Relaxed structures from a DFT study of these cases:
- (2,4-dimethylpentadienyl)(ethylcyclopentadienyl)ruthenium adsorbed on a full inhibitor layer of butylphosphonic acid (bound by BuPO3H2 → PC4H10O3* + ½ H2; 5.6 per nm²) on bare TiN(100)
- the reaction [C4H9O3P]H* + Ru(EtCp)(dmpd) → [C4H9O3P]Ru(EtCp)* + Hdmpd (Ru(EtCp)(dmpd) = (2,4-dimethylpentadienyl)(ethylcyclopentadienyl)ruthenium) at a full inhibitor layer of butylphosphonic acid (bound by BuPO3H2 → PC4H10O3* + ½ H2; 5.6 per nm²) on bare TiN(100)
- the reaction Ru(EtCp)(dmpd) → Ru(EtCp)* + dmpd* (Ru(EtCp)(dmpd) = (2,4-dimethylpentadienyl)(ethylcyclopentadienyl)ruthenium) at a full inhibitor layer of butylphosphonic acid (bound by BuPO3H2 → PC4H10O3* + ½ H2; 5.6 per nm²) on bare TiN(100)
- the reaction Ru(EtCp)(dmpd) → Ru(dmpd)* + EtCp* (Ru(EtCp)(dmpd) = (2,4-dimethylpentadienyl)(ethylcyclopentadienyl)ruthenium) at a full inhibitor layer of butylphosphonic acid (bound by BuPO3H2 → PC4H10O3* + ½ H2; 5.6 per nm²) on bare TiN(100)
- (2,4-dimethylpentadienyl)(ethylcyclopentadienyl)ruthenium adsorbed on a full inhibitor layer of butylphosphonic acid (bound by BuPO3H2 → PC4H10O3* + ½ H2; 5.6 per nm²), less one molecule per cell, on bare TiN(100)
- the reaction [C4H9O3P]H* + Ru(EtCp)(dmpd) → [C4H9O3P]Ru(EtCp)* + Hdmpd (Ru(EtCp)(dmpd) = (2,4-dimethylpentadienyl)(ethylcyclopentadienyl)ruthenium) at a full inhibitor layer of butylphosphonic acid (bound by BuPO3H2 → PC4H10O3* + ½ H2; 5.6 per nm²), less one molecule per cell, on bare TiN(100)
- the reaction Ru(EtCp)(dmpd) → Ru(EtCp)* + dmpd* (Ru(EtCp)(dmpd) = (2,4-dimethylpentadienyl)(ethylcyclopentadienyl)ruthenium) at a full inhibitor layer of butylphosphonic acid (bound by BuPO3H2 → PC4H10O3* + ½ H2; 5.6 per nm²), less one molecule per cell, on bare TiN(100)
- the reaction Ru(EtCp)(dmpd) → Ru(dmpd)* + EtCp* (Ru(EtCp)(dmpd) = (2,4-dimethylpentadienyl)(ethylcyclopentadienyl)ruthenium) at a full inhibitor layer of butylphosphonic acid (bound by BuPO3H2 → PC4H10O3* + ½ H2; 5.6 per nm²), less one molecule per cell, on bare TiN(100)

They can include metastable forms and reference structures, such as a clean host or a free molecule. Learned potentials proposed many of the starting structures, and made any amorphous part.

A slab (C54H120N80O30P10RuTi80), relaxed in r2SCAN+rVV10 with the first 80 atoms held:
375
Lattice="13.3585 0 0 0 13.3585 0 0 0 35" pbc="T T F"
N 0 0 6
N 6.679 0 6
Ti 4.676 0.668 6
Ti 11.355 0.668 6
N 2.672 1.336 6
N 9.351 1.336 6
Ti 0.668 2.004 6
Ti 7.347 2.004 6
N 5.343 2.672 6
N 12.023 2.672 6
Ti 3.34 3.34 6
Ti 10.019 3.34 6
N 1.336 4.008 6
N 8.015 4.008 6
Ti 6.011 4.676 6
Ti 12.691 4.676 6
N 4.008 5.343 6
N 10.687 5.343 6
Ti 2.004 6.011 6
Ti 8.683 6.011 6
N 0 6.679 6
N 6.679 6.679 6
Ti 4.676 7.347 6
Ti 11.355 7.347 6
N 2.672 8.015 6
N 9.351 8.015 6
Ti 0.668 8.683 6
Ti 7.347 8.683 6
N 5.343 9.351 6
N 12.023 9.351 6
Ti 3.34 10.019 6
Ti 10.019 10.019 6
N 1.336 10.687 6
N 8.015 10.687 6
Ti 6.011 11.355 6
Ti 12.691 11.355 6
N 4.008 12.023 6
N 10.687 12.023 6
Ti 2.004 12.691 6
Ti 8.683 12.691 6
Ti 0 0 8.112
Ti 6.679 0 8.112
N 4.676 0.668 8.112
N 11.355 0.668 8.112
Ti 2.672 1.336 8.112
Ti 9.351 1.336 8.112
N 0.668 2.004 8.112
N 7.347 2.004 8.112
Ti 5.343 2.672 8.112
Ti 12.023 2.672 8.112
N 3.34 3.34 8.112
N 10.019 3.34 8.112
Ti 1.336 4.008 8.112
Ti 8.015 4.008 8.112
N 6.011 4.676 8.112
N 12.691 4.676 8.112
Ti 4.008 5.343 8.112
Ti 10.687 5.343 8.112
N 2.004 6.011 8.112
N 8.683 6.011 8.112
Ti 0 6.679 8.112
Ti 6.679 6.679 8.112
N 4.676 7.347 8.112
N 11.355 7.347 8.112
Ti 2.672 8.015 8.112
Ti 9.351 8.015 8.112
N 0.668 8.683 8.112
N 7.347 8.683 8.112
Ti 5.343 9.351 8.112
Ti 12.023 9.351 8.112
N 3.34 10.019 8.112
N 10.019 10.019 8.112
Ti 1.336 10.687 8.112
Ti 8.015 10.687 8.112
N 6.011 11.355 8.112
N 12.691 11.355 8.112
Ti 4.008 12.023 8.112
Ti 10.687 12.023 8.112
N 2.004 12.691 8.112
N 8.683 12.691 8.112
Ti 4.675 0.671 10.228
Ti 11.356 0.665 10.222
Ti 0.667 2.007 10.228
Ti 7.349 2.001 10.222
Ti 3.341 3.337 10.221
Ti 10.019 3.343 10.228
Ti 6.011 4.679 10.227
Ti 12.692 4.673 10.222
Ti 2.003 6.015 10.228
Ti 8.685 6.009 10.221
Ti 4.677 7.345 10.221
Ti 11.355 7.35 10.227
Ti 0.67 8.681 10.222
Ti 7.347 8.687 10.227
Ti 3.339 10.022 10.228
Ti 10.021 10.017 10.221
Ti 6.013 11.353 10.221
Ti 12.69 11.358 10.228
Ti 2.005 12.688 10.222
Ti 8.683 12.694 10.228
N 0.002 0.001 10.256
N 6.679 0 10.255
N 2.671 1.335 10.255
N 9.353 1.337 10.256
N 5.345 2.673 10.256
N 12.022 2.671 10.255
N 1.338 4.009 10.256
N 8.015 4.007 10.255
N 4.007 5.343 10.255
N 10.689 5.345 10.256
N 0 6.679 10.255
N 6.681 6.681 10.255
N 2.674 8.017 10.256
N 9.351 8.015 10.254
N 5.343 9.351 10.254
N 12.025 9.352 10.256
N 1.335 10.686 10.255
N 8.017 10.688 10.256
N 4.009 12.024 10.256
N 10.686 12.022 10.256
N 4.669 0.684 12.304
N 11.361 0.651 12.284
N 0.661 2.02 12.304
N 7.354 1.987 12.284
N 3.346 3.323 12.284
N 10.012 3.356 12.305
N 6.005 4.692 12.304
N 12.697 4.659 12.284
N 1.998 6.028 12.304
N 8.69 5.995 12.283
N 4.682 7.331 12.283
N 11.348 7.364 12.304
N 0.674 8.667 12.284
N 7.34 8.7 12.303
N 3.333 10.036 12.304
N 10.025 10.003 12.284
N 6.018 11.339 12.283
N 12.684 11.371 12.304
N 2.01 12.674 12.284
N 8.676 12.707 12.305
Ti 0 0.003 12.36
Ti 6.684 0 12.376
Ti 2.677 1.336 12.376
Ti 9.351 1.338 12.36
Ti 5.343 2.674 12.359
Ti 12.028 2.672 12.376
Ti 1.336 4.01 12.36
Ti 8.021 4.008 12.375
Ti 4.013 5.344 12.376
Ti 10.687 5.346 12.36
Ti 0.006 6.68 12.375
Ti 6.678 6.682 12.358
Ti 2.672 8.018 12.36
Ti 9.357 8.016 12.373
Ti 5.349 9.352 12.374
Ti 12.022 9.354 12.36
Ti 1.341 10.687 12.376
Ti 8.015 10.69 12.36
Ti 4.007 12.025 12.359
Ti 10.692 12.023 12.377
O 9.174 7.889 14.348
O 5.169 9.227 14.349
O 0.201 0.1 14.444
O 2.495 1.207 14.352
O 9.552 1.433 14.445
O 11.846 2.543 14.352
O 5.543 2.77 14.443
O 7.838 3.878 14.351
O 1.538 4.105 14.445
O 3.832 5.212 14.352
O 10.89 5.442 14.444
O 13.184 6.551 14.351
O 6.879 6.779 14.44
O 2.876 8.113 14.443
O 12.221 9.45 14.445
O 1.156 10.559 14.352
O 8.215 10.785 14.447
O 10.508 11.892 14.354
O 4.208 12.121 14.443
O 6.502 13.228 14.352
P 1.311 0.826 15.225
P 10.662 2.162 15.225
P 6.653 3.497 15.224
P 2.648 4.832 15.226
P 12.001 6.169 15.224
P 7.99 7.505 15.219
P 3.985 8.844 15.222
P 13.33 10.18 15.225
P 9.325 11.511 15.228
P 5.318 12.847 15.225
H 8.923 0.251 15.293
H 4.915 1.588 15.288
H 0.91 2.925 15.291
H 10.261 4.261 15.289
H 6.249 5.595 15.288
H 2.248 6.932 15.289
H 11.597 8.267 15.29
H 7.587 9.602 15.293
H 3.578 10.941 15.287
H 12.928 12.279 15.289
O 4.765 0.797 15.89
O 0.759 2.134 15.892
O 10.108 3.47 15.89
O 6.101 4.804 15.89
O 2.097 6.141 15.891
O 11.448 7.476 15.892
O 7.439 8.809 15.892
O 3.428 10.149 15.888
O 12.777 11.488 15.891
O 8.774 12.819 15.896
H 11.323 0.167 16.301
H 7.315 1.5 16.294
H 3.312 2.837 16.304
H 12.666 4.172 16.296
H 8.655 5.503 16.272
H 4.648 6.848 16.295
H 0.635 8.186 16.3
H 9.987 9.515 16.302
H 5.976 10.851 16.302
H 1.971 12.187 16.298
C 11.195 1.199 16.637
C 7.186 2.53 16.634
C 3.182 3.869 16.639
C 12.537 5.203 16.634
C 8.529 6.532 16.619
C 4.519 7.88 16.632
C 0.504 9.217 16.637
C 9.856 10.545 16.64
C 5.849 11.883 16.637
C 1.845 13.219 16.635
H 9.526 6.919 16.841
H 2.841 0.248 16.857
H 12.191 1.588 16.86
H 8.182 2.919 16.858
H 4.177 4.261 16.861
H 0.175 5.593 16.855
H 5.514 8.269 16.861
H 1.498 9.608 16.862
H 10.85 10.936 16.868
H 6.846 12.272 16.859
H 2.629 7.594 17.647
H 9.318 0.895 17.674
H 5.309 2.218 17.668
H 1.312 3.546 17.683
H 10.666 4.886 17.674
H 6.657 6.222 17.667
H 11.984 8.906 17.672
H 7.974 10.238 17.668
H 3.977 11.569 17.681
H 13.328 12.915 17.677
C 10.321 1.263 17.89
C 6.311 2.588 17.887
C 2.309 3.933 17.894
C 11.666 5.264 17.889
C 7.664 6.582 17.878
C 3.636 7.943 17.877
C 12.986 9.277 17.889
C 8.976 10.602 17.891
C 4.977 11.95 17.891
C 0.973 13.284 17.89
H 0.872 0.967 18.212
H 10.218 2.306 18.212
H 6.206 3.629 18.213
H 2.191 4.976 18.205
H 11.554 6.307 18.206
H 7.57 7.619 18.219
H 3.546 8.983 18.211
H 12.88 10.319 18.212
H 8.874 11.643 18.22
H 4.864 12.995 18.203
H 7.093 0.738 18.646
H 8.432 4.714 18.604
H 4.38 6.076 18.634
H 3.113 2.105 18.684
H 12.451 3.424 18.668
H 0.403 7.428 18.653
H 9.744 8.747 18.651
H 5.763 10.116 18.686
H 1.741 11.432 18.661
H 11.089 12.771 18.662
C 10.924 0.437 19.02
C 6.916 1.758 19.013
C 2.928 3.129 19.033
C 12.278 4.449 19.022
C 8.278 5.732 18.984
C 4.207 7.094 19.006
C 0.236 8.451 19.016
C 9.571 9.766 19.02
C 5.592 11.145 19.031
C 1.581 12.458 19.019
H 9.275 6.118 19.222
H 11.916 0.832 19.264
H 7.903 2.16 19.265
H 3.911 3.546 19.277
H 13.267 4.853 19.263
H 5.196 7.48 19.282
H 1.227 8.848 19.256
H 10.559 10.162 19.279
H 6.581 11.551 19.265
H 2.575 12.85 19.256
H 5.073 1.264 20.048
H 6.436 5.288 20.042
H 2.335 6.609 19.985
H 7.717 9.285 20.044
H 1.091 2.638 20.083
H 10.44 3.973 20.075
H 11.758 7.977 20.073
H 3.766 10.66 20.102
H 13.1 12.006 20.08
H 9.081 13.333 20.069
C 7.433 5.687 20.245
C 3.308 7.043 20.231
C 10.064 0.406 20.275
C 6.049 1.707 20.263
C 2.066 3.091 20.287
C 11.419 4.415 20.278
C 12.741 8.411 20.275
C 8.697 9.716 20.265
C 4.738 11.123 20.291
C 0.729 12.431 20.279
H 3.125 8.046 20.629
H 0.579 0.081 20.675
H 9.903 1.414 20.669
H 5.872 2.708 20.664
H 1.885 4.099 20.671
H 11.251 5.423 20.668
H 7.304 6.688 20.665
H 12.581 9.416 20.675
H 8.529 10.716 20.673
H 4.554 12.136 20.659
H 6.521 1.112 21.049
H 7.895 5.061 21.013
H 3.754 6.456 21.036
H 9.157 9.111 21.05
H 2.546 2.513 21.08
H 11.896 3.828 21.067
H 13.218 7.813 21.056
H 5.228 10.564 21.091
H 1.199 11.832 21.062
H 10.532 13.17 21.063
H 5.638 8.031 21.587
H 5.808 4.564 22.204
H 4.008 4.441 22.353
C 5.706 8.061 22.663
C 4.938 4.707 22.839
H 2.546 5.383 22.913
H 7.588 6.922 23.116
H 3.896 9.231 23.242
C 6.733 7.477 23.477
C 4.796 8.715 23.541
H 2.021 6.95 23.648
C 2.716 6.115 23.69
H 7.272 4.13 24.015
Ru 4.823 6.543 23.966
C 5.161 4.433 24.223
H 6.405 2.74 24.657
C 6.462 3.833 24.684
C 6.462 7.781 24.849
C 5.257 8.548 24.878
C 3.117 5.732 25.005
C 4.225 4.853 25.214
H 6.72 4.135 25.7
H 7.917 6.535 25.749
H 4.768 8.93 25.762
H 2.122 7.363 25.976
C 7.346 7.432 26.005
H 8.085 8.234 26.131
H 4.516 4.689 26.249
C 2.479 6.361 26.215
H 1.611 5.774 26.532
H 3.17 6.429 27.056
H 5.869 6.424 27.219
C 6.607 7.221 27.32
H 6.079 8.125 27.629
H 7.299 6.954 28.119

A slab (C54H120N80O30P10RuTi80), relaxed in r2SCAN+rVV10 with the first 80 atoms held:
375
Lattice="13.3585 0 0 0 13.3585 0 0 0 35" pbc="T T F"
N 0 0 6
N 6.679 0 6
Ti 4.676 0.668 6
Ti 11.355 0.668 6
N 2.672 1.336 6
N 9.351 1.336 6
Ti 0.668 2.004 6
Ti 7.347 2.004 6
N 5.343 2.672 6
N 12.023 2.672 6
Ti 3.34 3.34 6
Ti 10.019 3.34 6
N 1.336 4.008 6
N 8.015 4.008 6
Ti 6.011 4.676 6
Ti 12.691 4.676 6
N 4.008 5.343 6
N 10.687 5.343 6
Ti 2.004 6.011 6
Ti 8.683 6.011 6
N 0 6.679 6
N 6.679 6.679 6
Ti 4.676 7.347 6
Ti 11.355 7.347 6
N 2.672 8.015 6
N 9.351 8.015 6
Ti 0.668 8.683 6
Ti 7.347 8.683 6
N 5.343 9.351 6
N 12.023 9.351 6
Ti 3.34 10.019 6
Ti 10.019 10.019 6
N 1.336 10.687 6
N 8.015 10.687 6
Ti 6.011 11.355 6
Ti 12.691 11.355 6
N 4.008 12.023 6
N 10.687 12.023 6
Ti 2.004 12.691 6
Ti 8.683 12.691 6
Ti 0 0 8.112
Ti 6.679 0 8.112
N 4.676 0.668 8.112
N 11.355 0.668 8.112
Ti 2.672 1.336 8.112
Ti 9.351 1.336 8.112
N 0.668 2.004 8.112
N 7.347 2.004 8.112
Ti 5.343 2.672 8.112
Ti 12.023 2.672 8.112
N 3.34 3.34 8.112
N 10.019 3.34 8.112
Ti 1.336 4.008 8.112
Ti 8.015 4.008 8.112
N 6.011 4.676 8.112
N 12.691 4.676 8.112
Ti 4.008 5.343 8.112
Ti 10.687 5.343 8.112
N 2.004 6.011 8.112
N 8.683 6.011 8.112
Ti 0 6.679 8.112
Ti 6.679 6.679 8.112
N 4.676 7.347 8.112
N 11.355 7.347 8.112
Ti 2.672 8.015 8.112
Ti 9.351 8.015 8.112
N 0.668 8.683 8.112
N 7.347 8.683 8.112
Ti 5.343 9.351 8.112
Ti 12.023 9.351 8.112
N 3.34 10.019 8.112
N 10.019 10.019 8.112
Ti 1.336 10.687 8.112
Ti 8.015 10.687 8.112
N 6.011 11.355 8.112
N 12.691 11.355 8.112
Ti 4.008 12.023 8.112
Ti 10.687 12.023 8.112
N 2.004 12.691 8.112
N 8.683 12.691 8.112
Ti 4.675 0.671 10.228
Ti 11.356 0.665 10.222
Ti 0.667 2.007 10.228
Ti 7.349 2.001 10.222
Ti 3.341 3.337 10.222
Ti 10.018 3.343 10.228
Ti 6.011 4.679 10.228
Ti 12.692 4.673 10.222
Ti 2.003 6.015 10.228
Ti 8.685 6.008 10.222
Ti 4.677 7.345 10.222
Ti 11.355 7.351 10.228
Ti 0.67 8.681 10.222
Ti 7.346 8.687 10.228
Ti 3.339 10.022 10.229
Ti 10.021 10.017 10.221
Ti 6.013 11.352 10.222
Ti 12.69 11.358 10.228
Ti 2.006 12.688 10.222
Ti 8.682 12.694 10.228
N 0.002 0.002 10.256
N 6.679 0 10.255
N 2.671 1.335 10.255
N 9.353 1.337 10.256
N 5.346 2.673 10.256
N 12.022 2.671 10.255
N 1.338 4.009 10.256
N 8.015 4.007 10.255
N 4.007 5.343 10.255
N 10.689 5.345 10.256
N 0 6.679 10.255
N 6.681 6.681 10.255
N 2.674 8.017 10.256
N 9.35 8.015 10.254
N 5.343 9.35 10.255
N 12.025 9.353 10.256
N 1.335 10.686 10.255
N 8.017 10.689 10.256
N 4.01 12.024 10.256
N 10.686 12.022 10.255
N 4.669 0.684 12.305
N 11.361 0.652 12.284
N 0.661 2.02 12.304
N 7.353 1.987 12.284
N 3.346 3.323 12.284
N 10.012 3.356 12.305
N 6.005 4.692 12.304
N 12.697 4.659 12.284
N 1.997 6.028 12.304
N 8.69 5.995 12.284
N 4.682 7.331 12.284
N 11.348 7.364 12.304
N 0.675 8.667 12.284
N 7.34 8.7 12.303
N 3.333 10.035 12.305
N 10.025 10.003 12.283
N 6.018 11.338 12.284
N 12.684 11.371 12.304
N 2.01 12.674 12.284
N 8.676 12.707 12.304
Ti -0.001 0.003 12.359
Ti 6.684 0.001 12.377
Ti 2.677 1.336 12.376
Ti 9.351 1.339 12.36
Ti 5.343 2.674 12.36
Ti 12.028 2.672 12.376
Ti 1.336 4.01 12.36
Ti 8.02 4.008 12.377
Ti 4.013 5.344 12.376
Ti 10.686 5.346 12.36
Ti 0.006 6.68 12.375
Ti 6.679 6.682 12.358
Ti 2.672 8.018 12.361
Ti 9.357 8.017 12.374
Ti 5.349 9.351 12.377
Ti 12.022 9.354 12.359
Ti 1.341 10.687 12.376
Ti 8.014 10.69 12.36
Ti 4.007 12.025 12.361
Ti 10.692 12.023 12.376
O 9.174 7.891 14.347
O 0.2 0.099 14.442
O 2.495 1.205 14.351
O 9.551 1.435 14.445
O 11.845 2.543 14.352
O 5.544 2.77 14.445
O 7.838 3.877 14.352
O 1.538 4.105 14.443
O 3.832 5.215 14.35
O 10.889 5.443 14.443
O 13.183 6.551 14.35
O 6.879 6.78 14.44
O 2.875 8.11 14.446
O 5.168 9.219 14.353
O 12.223 9.45 14.442
O 1.158 10.558 14.352
O 8.214 10.787 14.444
O 10.508 11.894 14.352
O 4.209 12.12 14.445
O 6.502 13.231 14.352
P 1.31 0.824 15.223
P 10.661 2.162 15.225
P 6.653 3.497 15.226
P 2.648 4.832 15.224
P 11.999 6.17 15.224
P 7.99 7.507 15.219
P 3.985 8.836 15.227
P 13.331 10.179 15.223
P 9.324 11.514 15.225
P 5.318 12.849 15.225
H 8.921 0.254 15.292
H 4.915 1.588 15.292
H 0.909 2.923 15.289
H 10.26 4.261 15.29
H 6.25 5.596 15.287
H 2.244 6.93 15.291
H 11.596 8.269 15.287
H 7.585 9.605 15.29
H 3.58 10.935 15.291
H 12.928 12.278 15.286
O 4.766 0.797 15.893
O 0.758 2.132 15.89
O 10.11 3.47 15.892
O 6.101 4.807 15.89
O 2.095 6.138 15.892
O 11.447 7.478 15.889
O 7.437 8.812 15.89
O 3.432 10.144 15.893
O 12.777 11.487 15.887
O 8.772 12.821 15.893
H 11.321 0.165 16.3
H 7.313 1.503 16.304
H 3.315 2.836 16.291
H 12.661 4.174 16.297
H 8.655 5.509 16.279
H 4.644 6.839 16.305
H 0.633 8.185 16.3
H 9.988 9.517 16.295
H 5.982 10.852 16.294
H 1.97 12.185 16.294
C 11.194 1.197 16.636
C 7.185 2.535 16.639
C 3.183 3.865 16.632
C 12.533 5.206 16.634
C 8.528 6.539 16.622
C 4.516 7.871 16.641
C 0.503 9.217 16.636
C 9.857 10.547 16.635
C 5.852 11.882 16.635
C 1.842 13.216 16.633
H 9.525 6.927 16.843
H 2.837 0.246 16.858
H 12.191 1.585 16.859
H 8.181 2.924 16.861
H 4.177 4.256 16.86
H 0.171 5.594 16.856
H 5.511 8.26 16.869
H 1.498 9.607 16.861
H 10.851 10.938 16.861
H 6.847 12.272 16.862
H 9.317 0.895 17.675
H 5.311 2.224 17.681
H 1.299 3.563 17.655
H 10.659 4.899 17.673
H 6.658 6.224 17.67
H 2.629 7.575 17.66
H 11.983 8.909 17.669
H 7.977 10.238 17.667
H 3.968 11.585 17.661
H 13.323 12.905 17.669
C 10.321 1.262 17.89
C 6.312 2.599 17.894
C 2.304 3.919 17.882
C 11.661 5.27 17.888
C 7.663 6.593 17.88
C 3.632 7.937 17.887
C 12.984 9.28 17.887
C 8.98 10.603 17.887
C 4.974 11.938 17.886
C 0.967 13.276 17.886
H 0.861 0.959 18.208
H 10.221 2.304 18.214
H 6.204 3.642 18.212
H 2.209 4.957 18.22
H 11.557 6.312 18.209
H 7.561 7.632 18.213
H 3.531 8.98 18.208
H 12.88 10.322 18.208
H 8.88 11.643 18.218
H 4.884 12.976 18.226
H 3.071 2.054 18.62
H 8.457 4.74 18.616
H 9.749 8.745 18.64
H 5.727 10.067 18.62
H 7.092 0.756 18.67
H 12.432 3.42 18.657
H 4.381 6.083 18.677
H 0.399 7.432 18.655
H 1.742 11.427 18.652
H 11.087 12.768 18.659
C 10.925 0.433 19.019
C 6.924 1.781 19.026
C 2.891 3.067 19.002
C 12.269 4.445 19.017
C 8.281 5.756 18.993
C 4.208 7.108 19.031
C 0.232 8.455 19.015
C 9.582 9.765 19.01
C 5.564 11.083 19.002
C 1.573 12.45 19.014
H 9.268 6.159 19.243
H 11.918 0.826 19.262
H 7.915 2.182 19.263
H 3.874 3.462 19.281
H 13.262 4.84 19.256
H 5.194 7.501 19.305
H 1.224 8.852 19.256
H 10.572 10.159 19.263
H 6.554 11.467 19.266
H 2.563 12.848 19.26
H 1.019 2.579 19.988
H 6.436 5.266 20.015
H 2.325 6.657 20.011
H 7.734 9.287 20.049
H 3.701 10.619 20.016
H 5.086 1.32 20.088
H 10.431 3.98 20.076
H 11.753 7.986 20.071
H 13.088 11.979 20.06
H 9.081 13.332 20.07
C 2 2.997 20.232
C 7.418 5.691 20.241
C 4.69 11.022 20.247
C 10.066 0.402 20.275
C 6.071 1.752 20.286
C 11.415 4.413 20.276
C 3.303 7.079 20.256
C 12.736 8.418 20.274
C 8.717 9.716 20.262
C 0.712 12.41 20.269
H 3.135 8.09 20.639
H 0.552 0.056 20.67
H 9.909 1.408 20.671
H 5.912 2.757 20.686
H 1.834 3.991 20.657
H 11.258 5.42 20.672
H 7.255 6.687 20.663
H 12.578 9.423 20.674
H 8.556 10.718 20.669
H 4.548 12.016 20.681
H 2.445 2.371 21.009
H 7.878 5.07 21.014
H 9.185 9.111 21.043
H 5.14 10.386 21.013
H 6.543 1.155 21.07
H 11.89 3.818 21.06
H 3.727 6.482 21.066
H 13.21 7.819 21.055
H 1.182 11.81 21.052
H 10.535 13.162 21.06
H 5.435 5.123 22.034
H 3.953 4.084 22.071
H 5.423 7.844 22.177
C 4.738 4.556 22.646
H 7.064 9.671 22.629
H 2.377 3.835 22.967
H 6.751 7.237 23.151
C 5.892 7.916 23.163
H 2.926 7.903 23.261
H 7.264 3.043 23.411
C 6.374 9.347 23.411
H 5.532 10.042 23.432
H 7.266 4.8 23.493
C 5.336 3.908 23.772
C 6.832 3.902 23.936
C 2.349 4.197 23.984
C 3.485 7.556 24.116
C 4.916 7.48 24.208
H 1.358 4.515 24.298
H 6.888 9.421 24.371
Ru 4.023 5.477 24.459
C 4.539 3.386 24.833
C 3.138 3.592 25.009
H 7.134 3.849 24.983
C 2.948 7.147 25.38
C 5.241 7.037 25.524
H 1.899 7.089 25.631
H 5.081 3.015 25.699
H 6.241 6.874 25.9
C 4.032 6.835 26.247
H 2.116 2.283 26.366
C 2.544 3.29 26.358
H 1.735 3.987 26.581
H 3.285 3.351 27.157
H 3.95 6.487 27.265
